Relaxed structures: amorphous Sn45Zn26In18Ga11 oxide

A learned potential made each cell by melting and quenching, and DFT then relaxed it at 0 K.

A cell of the glass, with its volume free (Ga5In7O62Sn17Zn10), relaxed in r2SCAN+rVV10:
101
Lattice="10.7865 0 0 0 10.7865 0 0 0 10.7865" pbc="T T T"
Zn 10.597 5.479 0.111
In 2.951 7.449 0.11
Sn 3.409 4.182 0.228
O 5.772 0.256 0.505
Sn 7.813 4.111 0.593
O 1.75 9.117 0.573
Sn 5.699 9.071 0.608
Ga 10.126 10.125 0.731
O 8.869 0.643 0.942
O 8.703 5.924 1.098
O 2.977 0.609 1.236
O 6.766 7.492 1.188
Zn 10.294 2.109 1.319
O 4.437 2.88 1.323
O 3.28 5.876 1.475
Ga 7.2 0.819 1.567
O 1.914 3.619 1.641
O 0.357 5.968 1.905
O 4.214 8.513 1.892
O 9.051 3.355 1.984
O 6.362 4.773 1.99
Zn 2.661 9.685 2.228
Ga 2.48 1.973 2.342
O 10.673 9.558 2.433
O 6.901 9.949 2.512
Zn 10.73 7.655 2.634
O 0.71 1.573 2.815
Sn 7.557 6.415 2.807
Sn 1.839 5.209 2.923
O 6.799 1.961 2.981
Sn 5.312 3.338 3.061
In 4.23 6.95 3.288
O 2.066 7.249 3.538
O 9 7.588 3.614
Zn 8.505 2.829 3.688
O 3.618 2.116 3.825
O 3.87 4.808 3.75
Sn 0.234 0.028 3.969
O 2.235 10.079 4.041
O 9.037 0.651 4.082
O 7.961 4.899 4.054
O 6.121 7.073 4.09
Sn 7.318 10.39 4.388
O 1.324 4.185 4.64
Zn 3.584 0.248 5.08
O 5.526 0.22 5.074
O 5.852 3.328 5.117
O 0.235 6.614 5.195
In 3.281 3.557 5.4
O 3.881 7.421 5.389
O 0.145 9.199 5.395
Sn 1.976 8.072 5.499
O 9.093 3.315 5.574
Sn 9.375 7.775 5.649
O 7.577 8.761 5.604
O 0.468 1.152 5.668
Sn 10.518 4.769 5.796
Sn 7.334 4.64 5.919
Ga 5.679 7.596 5.921
Zn 9.421 1.511 6.234
O 7.712 0.572 6.324
O 8.884 5.894 6.44
Sn 5.942 1.663 6.504
O 3.91 1.77 6.527
O 2.812 9.728 6.589
O 6.102 5.973 6.794
In 1.023 10.671 7.141
O 5.594 8.866 7.242
O 3.538 4.398 7.256
O 1.439 7.313 7.392
O 6.826 3.354 7.5
O 0.505 4.211 7.527
O 9.386 8.699 7.563
In 7.414 9.673 7.804
O 9.52 1.703 8.202
Zn 3.2 2.443 8.237
Zn 4.075 9.534 8.167
In 2.101 5.51 8.298
O 6.3 0.851 8.426
O 1.542 1.485 8.422
In 5.442 4.883 8.507
Zn 7.845 2.146 8.907
Sn 0 7.933 8.93
O 1.066 9.642 8.891
Sn 0.178 2.796 9.044
O 3.769 0.474 9.241
O 9.528 6.379 9.248
O 4.562 3.114 9.503
O 1.871 3.798 9.721
O 3.861 5.725 9.678
O 7.1 8.837 9.75
O 6.989 5.352 9.892
O 1.246 6.618 9.949
Ga 5.299 1.452 9.987
O 4.301 8.686 9.957
Sn 2.108 0.023 10.282
Sn 8.034 7.146 10.339
O 9.8 3.723 10.353
O 7.023 2.422 10.632
O 9.727 8.569 10.627
O 0.357 0.873 10.753

A cell of the glass, with its volume free (Ga3In7O61Sn18Zn10), relaxed in r2SCAN+rVV10:
99
Lattice="10.7119 0 0 0 10.7119 0 0 0 10.7119" pbc="T T T"
O 7.17 6.778 0.11
O 4.418 6.925 0.094
O 9.661 9.987 0.085
Zn 7.828 4.768 0.331
O 3.926 9.729 0.378
O 1.96 7.827 0.546
O 7.071 9.557 0.54
O 3.241 1.965 0.614
O 6.334 1.664 0.672
O 9.819 7.526 0.935
In 1.13 1.549 1.125
In 5.634 8.231 1.12
In 5.005 2.928 1.647
O 6.252 4.608 1.643
O 0.877 5.543 1.574
In 3.179 6.282 1.638
Zn 2.364 9.482 1.593
O 3.263 4.194 1.738
O 9.032 4.303 1.819
In 6.841 0.306 2.117
Zn 10.027 9.375 2.065
Sn 9.858 6.035 2.481
O 0.918 10.54 2.5
O 5.418 9.621 2.729
O 8.555 1.236 2.941
O 0.559 2.493 2.858
O 5.131 6.937 2.874
Zn 1.604 4.132 3.006
O 8.043 6.711 3.069
O 5.552 1.693 3.3
O 8.406 9.457 3.331
Sn 9.277 3.044 3.389
Sn 6.467 5.418 3.446
O 2.831 8.564 3.357
O 2.478 5.873 3.61
O 10.532 7.641 3.562
O 10.308 4.714 4.086
Zn 0.934 0.983 4.159
Sn 4.705 8.55 4.205
O 7.562 3.725 4.269
O 4.963 4.255 4.34
Sn 1.562 7.474 4.46
Ga 8.667 0.138 4.597
Sn 8.168 7.884 4.78
Sn 6.016 2.55 5.019
O 9.854 1.593 5.115
O 2.087 3.502 5.057
Sn 3.388 5.066 5.269
O 6.891 6.257 5.276
O 6.366 8.756 5.415
O 4.218 6.938 5.473
O 7.369 1.032 5.788
O 9.088 9.389 5.832
O 1.838 0.959 5.85
O 1.068 8.741 5.877
O 4.003 9.585 5.878
Zn 10.582 5.086 5.978
O 1.664 6.125 6.011
O 9.368 6.716 6.198
O 4.638 1.721 6.285
Ga 8.979 1.847 6.827
O 6.372 3.509 6.831
Sn 2.246 10.009 6.83
Sn 1.775 2.725 6.91
In 7.611 5.198 6.915
O 9.122 3.779 6.956
In 5.707 10.678 6.969
Sn 5.212 7.613 7.129
O 3.478 4.436 7.19
Sn 10.184 8.306 7.274
O 0.814 4.402 7.687
O 0.048 1.976 7.806
O 0.414 9.993 7.908
Sn 4.808 3.031 7.99
Ga 2.124 5.927 7.963
O 6.188 6.135 8.023
O 3.467 7.249 8.085
O 5.919 9.083 8.195
O 8.539 0.959 8.455
O 2.899 2.239 8.535
O 0.741 7.231 8.507
O 8.669 8.225 8.496
O 3.302 9.957 8.45
O 5.381 1.217 8.843
Sn 9.931 3.68 8.975
Sn 10.393 0.469 9.347
O 7.939 3.588 9.477
Zn 7.191 1.766 9.71
Zn 3.283 8.266 9.735
O 4.894 3.969 9.765
O 2.112 5.343 9.796
Sn 3.589 0.608 9.864
O 9.756 5.406 9.915
Zn 5.654 5.774 9.854
O 1.525 0.231 10.292
O 10.449 2.289 10.41
Zn 3.023 3.823 10.438
Sn 8.383 8.363 10.385
Sn 0.592 6.54 10.463

A cell of the glass, with its volume free (Ga5In7O62Sn17Zn10), relaxed in r2SCAN+rVV10:
101
Lattice="10.8261 0 0 0 10.8261 0 0 0 10.8261" pbc="T T T"
O 2.997 0.037 0.078
Zn 6.174 1.077 0.171
O 9.987 2.893 0.448
O 3.707 5.608 0.369
O 8.688 7.441 0.419
Sn 7.228 8.799 0.458
Ga 4.011 9.411 0.549
O 8.561 10.266 0.547
O 0.814 7.25 0.576
Sn 3.157 3.597 0.87
O 5.708 10.104 0.949
O 1.301 4.432 0.984
Zn 1.397 0.325 1.1
O 6.04 7.101 1.137
Sn 8.262 3.772 1.166
O 7.141 2.108 1.461
O 9.63 5.355 1.538
O 10.506 0.816 1.825
O 2.207 2.1 1.999
O 3.646 8.348 1.968
O 6.868 4.791 2.194
Sn 0.687 6.001 2.213
In 7.998 6.567 2.231
Sn 4.473 6.277 2.293
O 4.17 4.189 2.51
O 7.547 8.839 2.518
In 9.102 10.338 2.545
In 0.227 2.743 2.594
In 5.824 2.998 2.868
O 4.947 1.105 3.002
O 9.038 3.152 3.047
O 1.682 10.297 3.039
O 2.591 6.439 3.154
In 5.879 10.109 3.311
Zn 3.124 1.039 3.394
O 0.323 7.677 3.352
O 0.663 4.502 3.587
Sn 2.397 8.437 3.588
O 7.84 0.53 3.984
O 5.383 6.676 4.015
O 8.499 6.753 4.243
O 4.086 9.475 4.307
O 9.936 9.742 4.426
Sn 8.361 2.422 4.727
O 10.616 1.714 4.798
O 6.527 3.109 4.804
Ga 6.834 7.301 4.905
Ga 10.076 7.584 4.908
Sn 0.822 10.75 4.923
O 6.705 9.143 4.999
O 2.571 0.901 5.288
Zn 0.124 4.672 5.371
O 1.804 9.052 5.538
Sn 8.286 10.128 5.676
O 4.274 4.587 6.032
O 0.208 6.438 5.973
O 9.277 3.696 6.143
Zn 5.239 2.837 6.237
Sn 3.692 10.175 6.169
O 9.154 8.406 6.346
O 5.323 0.675 6.357
O 8.457 1.222 6.486
O 1.165 3.529 6.727
O 6.703 6.815 6.7
Sn 10.518 2.156 6.866
O 0.092 0.133 6.952
O 4.37 8.37 7.028
Sn 4.714 6.305 7.059
Ga 2.871 4.025 7.185
O 7.453 9.885 7.54
Zn 1.102 6.628 7.575
O 6.607 2.976 7.741
Sn 6.709 0.911 7.882
O 3.854 2.623 7.862
O 2.858 5.772 7.875
Sn 8.096 7.932 8
O 2.661 10.65 7.983
In 8.25 4.29 8.174
Sn 0.738 9.769 8.513
O 8.849 6.208 8.592
O 9.989 2.839 8.683
O 5.509 5.474 8.703
O 1.626 8.068 8.706
Zn 4.997 9.13 8.681
O 9.832 8.651 9.033
O 5.18 0.239 9.138
Sn 3.385 1.267 9.281
O 0.419 5.658 9.309
Zn 5.7 3.688 9.448
O 6.653 8.245 9.419
O 7.618 1.229 9.597
O 0.5 0.313 9.909
O 2.1 2.808 9.953
Sn 0.4 3.852 10.028
O 4.043 8.131 10.058
O 7.524 4.16 10.163
Zn 5.377 6.552 10.227
Zn 2.402 6.979 10.233
Ga 10.153 7.079 10.151
In 9.465 1.006 10.432
O 4.611 2.53 10.634

A cell of the glass, with its volume free (Ga4In6O59Sn17Zn10), relaxed in r2SCAN+rVV10:
96
Lattice="10.6219 0 0 0 10.6219 0 0 0 10.6219" pbc="T T T"
O 10.04 1.754 0.402
O 4.769 0.041 0.739
O 3.722 8.109 0.673
O 9.371 9.705 0.657
O 4.582 2.642 1.021
O 6.655 4.832 0.958
O 2.22 0.996 1.14
Sn 10.389 3.631 1.093
In 5.005 6.326 1.083
Sn 0.453 0.202 1.252
O 3.033 5.635 1.448
O 8.754 7.265 1.559
Sn 2.115 7.439 1.627
O 6.018 8.547 1.56
O 7.498 0.653 1.75
Sn 7.791 9.201 1.841
O 0.839 8.977 2.102
Zn 5.552 1.586 2.306
O 8.883 3.734 2.381
Zn 4.47 9.484 2.389
O 0.818 6.242 2.681
O 1.02 3.348 2.774
Zn 2.303 4.729 2.992
O 5.694 6.287 2.975
O 10.296 0.873 3.119
In 7.132 4.817 3.077
Sn 10.021 7.486 3.2
In 8.367 1.833 3.308
O 3.242 8.201 3.297
O 5.377 0.109 3.539
O 6.552 2.864 3.621
O 8.661 8.937 3.585
Zn 1.982 9.49 4.047
O 2.297 0.71 4.153
Sn 0.862 2.057 4.346
O 3.475 5.069 4.435
O 9.009 6.117 4.369
In 4.528 6.925 4.54
O 0.428 8.505 4.69
O 6.199 8.234 5.048
O 8.049 0.607 5.112
O 9.734 2.99 5.064
Zn 9.55 9.8 5.149
O 6.636 5.255 5.171
Sn 6.031 10.332 5.348
Zn 3.485 1.37 5.532
Ga 9.875 4.817 5.52
Zn 6.053 3.482 5.68
O 0.891 5.575 5.724
O 2.146 2.877 5.752
Sn 7.638 6.864 5.802
O 3.987 9.971 5.852
O 5.288 1.703 5.966
O 0.009 0.676 6.141
O 3.114 7.185 6.22
Zn 1.063 7.451 6.156
Sn 2.736 4.813 6.277
Ga 9.026 1.692 6.434
O 8.854 8.408 6.421
O 4.664 4.804 6.944
O 7.553 2.663 7.023
O 8.848 5.297 6.971
O 6.53 10.248 7.29
Sn 3.406 8.921 7.389
O 1.402 9.063 7.361
O 6.728 7.303 7.542
Zn 5.969 1.448 7.841
O 10.099 2.739 7.965
Sn 0.555 0.119 8.101
O 1.987 4.717 8.144
Sn 7.895 8.97 8.123
O 9.144 0.087 8.328
Sn 8.477 3.863 8.419
Sn 5.313 6.088 8.351
O 1.909 1.506 8.681
Ga 1.128 3.203 8.715
O 4.163 7.687 8.691
O 6.809 4.837 8.92
O 3.928 10.205 8.933
O 4.695 2.283 9.014
O 9.047 7.689 9.249
O 7.379 2.479 9.677
O 7.026 9.734 9.811
O 4.363 5.097 9.878
O 0.815 9.886 9.927
O 9.354 4.63 10.144
Zn 2.36 5.39 10.066
O 6.158 7.149 10.069
Ga 10.454 8.316 10.234
Sn 5.144 9.025 10.189
In 8.281 0.785 10.324
Sn 3.509 1.205 10.285
Sn 5.708 3.552 10.271
O 1.336 3.744 10.501
In 8.015 6.215 10.501
O 1.092 7.019 10.531

A cell of the glass, with its volume free (Ga4In8O62Sn17Zn10), relaxed in r2SCAN+rVV10:
101
Lattice="10.9574 0 0 0 10.9574 0 0 0 10.9574" pbc="T T T"
O 10.742 4.429 0.211
O 8.705 7.235 0.231
O 7.014 9.751 0.292
Sn 9.274 2.984 0.578
O 2.198 0.223 0.751
Sn 5.144 9.079 1.011
O 2.863 5.352 1.071
O 7.464 2.082 1.206
O 0.771 7.374 1.207
Sn 1.227 9.491 1.197
Sn 9.979 5.977 1.316
O 10.192 9.846 1.331
Zn 1.431 1.846 1.437
Sn 8.364 8.771 1.519
O 5.737 4.858 1.552
O 8.602 4.513 1.783
O 10.487 2.131 1.939
O 3.188 8.498 1.981
O 6.435 7.981 2.101
Zn 3.833 4.116 2.234
O 5.05 10.586 2.374
Sn 2.213 6.574 2.527
Zn 9.786 0.294 2.581
In 6.842 3.462 2.745
O 9.287 7.318 2.707
O 8.051 10.266 2.825
O 2.251 2.879 2.878
O 0.362 5.488 2.914
Zn 5.797 6.433 2.902
O 1.427 10.289 3.13
Zn 0.354 3.539 3.418
O 3.928 5.919 3.46
O 4.934 3.342 3.741
Sn 3.305 9.957 3.697
Sn 6.419 10.2 3.942
Ga 10.577 7.3 4.034
O 1.505 7.468 4.213
O 10.181 0.869 4.305
Ga 3.262 2.3 4.362
O 7.983 3.667 4.443
O 4.84 8.946 4.385
O 4.018 0.645 4.603
O 6.421 5.902 4.713
O 10.216 9.072 4.684
O 6.967 0.806 5.06
In 8.893 2.031 5.239
O 10.706 3.472 5.248
O 7.131 8.689 5.188
O 2.942 3.941 5.294
Sn 4.638 5.002 5.256
O 9.455 6.523 5.344
In 0.585 10.731 5.306
Ga 8.022 5.241 5.398
O 1.869 1.63 5.72
O 2.403 9.633 5.672
Zn 5.437 8.09 6.051
Sn 8.88 8.673 6.084
O 4.019 6.746 6.156
Sn 2.145 7.537 6.221
Sn 1.346 3.551 6.471
O 1.154 5.707 6.495
Zn 3.235 0.53 6.663
O 5.56 4.16 6.787
O 0.257 8.137 6.969
O 8.433 10.353 6.987
In 6.513 0.303 7.112
O 8.658 4.911 7.134
O 4.833 1.462 7.272
O 8.64 1.969 7.259
Sn 10.318 6.236 7.335
O 0.091 0.224 7.389
O 5.371 9.456 7.505
O 8.606 7.51 7.649
O 2.652 8.234 8.044
O 2.641 3.297 8.064
O 0.018 3.947 8.08
Sn 4.649 3.19 8.273
Sn 9.073 3.46 8.429
Sn 9.322 0.345 8.534
In 0.961 9.624 8.473
O 2.802 10.947 8.628
O 7.368 0.673 9.045
Sn 4.04 9.287 8.965
O 2.253 5.81 9.327
O 10.494 6.516 9.29
O 5.263 4.734 9.476
Zn 9.101 7.967 9.457
O 10.012 9.694 9.48
In 1.339 4.035 9.744
O 9.821 1.977 9.775
O 4.8 2.054 10.038
O 8.141 3.985 10.059
Zn 1.15 7.145 10.085
Ga 3.166 1.014 10.251
O 4.728 7.88 10.343
O 1.81 8.937 10.303
In 3.953 5.976 10.376
O 4.563 10.479 10.55
In 6.395 0.807 10.819
O 2.192 2.537 10.753
Zn 6.596 4.633 10.844

A cell of the glass, with its volume free (Ga4In6O61Sn18Zn10), relaxed in r2SCAN+rVV10:
99
Lattice="10.7221 0 0 0 10.7221 0 0 0 10.7221" pbc="T T T"
O 4.409 6.549 0.138
O 4.522 9.375 0.213
Sn 7.44 2.658 0.261
O 9.966 6.812 0.306
O 5.875 1.17 0.45
Sn 5.146 4.717 0.671
Sn 1.711 1.743 0.817
O 8.733 4.256 0.79
O 1.854 8.036 0.95
O 8.784 1.315 1.039
In 8.105 6.879 1.193
Zn 8.761 10.064 1.337
Sn 2.104 6.119 1.516
O 2.276 0.044 1.73
O 7.381 8.797 1.68
O 0.686 4.6 1.843
Sn 3.335 9.135 1.835
O 3.222 2.487 1.901
O 6.307 3.239 1.918
O 6.468 5.785 1.915
O 3.653 4.989 2.153
In 5.073 1.622 2.427
O 10.334 9.599 2.398
O 0.427 1.701 2.475
O 3.919 7.52 2.819
Zn 7.57 4.394 2.937
Zn 9.217 1.715 2.964
O 4.7 10.352 2.957
O 9.052 6.472 3.157
Zn 10.503 7.934 3.29
Ga 3.14 3.637 3.389
Zn 5.451 6.46 3.392
O 1.289 6.567 3.43
In 6.625 9.617 3.406
Sn 1.016 10.7 3.378
O 7.694 0.673 3.765
In 10.661 4.873 3.762
O 2.16 9.089 3.8
O 9.054 3.454 3.866
O 4.692 2.99 4.19
O 6.56 7.79 4.358
O 2.468 1.005 4.534
O 1.659 3.755 4.476
Sn 2.838 7.242 4.587
O 4.197 5.716 4.743
O 7.021 5.011 4.83
Zn 3.875 10.463 4.932
O 9.661 8.425 5.044
O 10.622 0.501 5.057
Sn 8.25 6.912 5.071
Ga 5.315 4.313 5.403
O 5.796 10.337 5.469
Ga 7.287 0.717 5.648
Sn 1.157 2.125 5.622
O 9.708 5.595 5.638
O 3.923 8.562 5.784
Sn 8.666 3.807 5.95
O 7.204 2.447 6.13
O 1.756 6.947 6.272
Zn 5.87 8.492 6.289
O 10.449 3.122 6.454
Sn 10.145 9.726 6.53
O 7.377 7.428 6.844
O 8.266 10.37 6.789
O 1.439 9.723 6.91
O 2.388 1.902 7.218
O 5.022 4.067 7.157
Sn 2.815 8.315 7.488
O 7.862 4.58 7.578
Ga 0.988 5.866 7.676
O 2.375 4.687 7.83
O 10.546 0.688 7.921
Zn 6.639 3.146 8.092
O 9.721 8.328 8.092
O 4.372 7.246 8.241
O 5.157 1.753 8.342
Sn 3.641 3.153 8.285
In 8.457 6.387 8.339
Sn 1.781 0.41 8.451
Zn 8.01 9.404 8.529
O 3.442 9.997 8.488
O 10.253 5.335 8.688
O 1.579 7.439 8.794
O 6.12 9.565 8.837
O 8.114 1.988 9.203
Zn 3.206 5.848 9.289
Sn 4.876 0.301 9.655
Sn 9.756 1.03 9.766
Sn 5.434 7.912 9.813
O 2.948 1.474 9.859
O 7.267 7.13 9.92
O 6.444 4.081 10.003
O 3.802 4.032 10.063
In 0.196 8.449 10.092
O 9.086 9.845 10.135
O 0.83 10.649 10.224
O 0.312 2.641 10.324
O 1.646 5.459 10.44
Sn 10.511 4.724 10.681
